Relaxed structures: P2/c ZnWO4(010) on I-42d SiO2(001)

1 cell of ZnWO4(010) on 1 of SiO2(001), with [100] along [100]; the film is strained by +4.9% and −0.5% in the plane and −2.0% along its normal. The learned potential PET-MAD placed the film on the substrate, for up to three pairs of terminations. DFT then relaxed up to 6 Å on each side of the interface, with the rest of the substrate held and the rest of the film rigid, and the same atoms of each slab alone.

The strained slab of P2/c ZnWO4(010) alone (32 O, 8 W and 8 Zn atoms), relaxed in r2SCAN+rVV10:
48
Lattice="4.8856 0 0 0 4.8856 0 0 0 34.56" pbc="T T F"
O 4.875 0.233 6.796
O 2.541 3.369 6.797
Zn 1.264 1.799 7.397
W 3.708 4.244 7.813
O 2.66 0.868 8.335
O 4.756 2.735 8.335
O 4.737 0.275 9.511
O 2.68 3.328 9.511
W 3.709 1.801 9.984
Zn 1.266 4.245 10.672
O 2.468 1.069 11.048
O 0.063 2.535 11.048
O 0.074 0.074 12.376
O 2.455 3.532 12.376
Zn 1.264 1.803 12.726
W 3.709 4.243 13.449
O 2.684 0.908 13.897
O 4.73 2.693 13.894
O 4.73 0.25 15.091
O 2.684 3.349 15.091
W 3.706 1.799 15.538
Zn 1.263 4.246 16.262
O 2.453 1.087 16.613
O 0.075 2.517 16.607
O 0.074 0.074 17.949
O 2.455 3.532 17.949
Zn 1.264 1.803 18.299
W 3.709 4.243 19.022
O 2.684 0.908 19.47
O 4.73 2.693 19.467
O 4.73 0.25 20.664
O 2.684 3.349 20.664
W 3.706 1.799 21.111
Zn 1.263 4.246 21.835
O 2.453 1.087 22.186
O 0.075 2.517 22.18
O 0.065 0.09 23.506
O 2.459 3.513 23.506
Zn 1.263 1.802 23.888
W 3.708 4.242 24.565
O 2.675 0.883 25.041
O 4.731 2.717 25.036
O 4.749 0.289 26.218
O 2.65 3.305 26.218
W 3.694 1.796 26.744
Zn 1.254 4.236 27.158
O 4.869 2.682 27.747
O 2.527 0.908 27.752
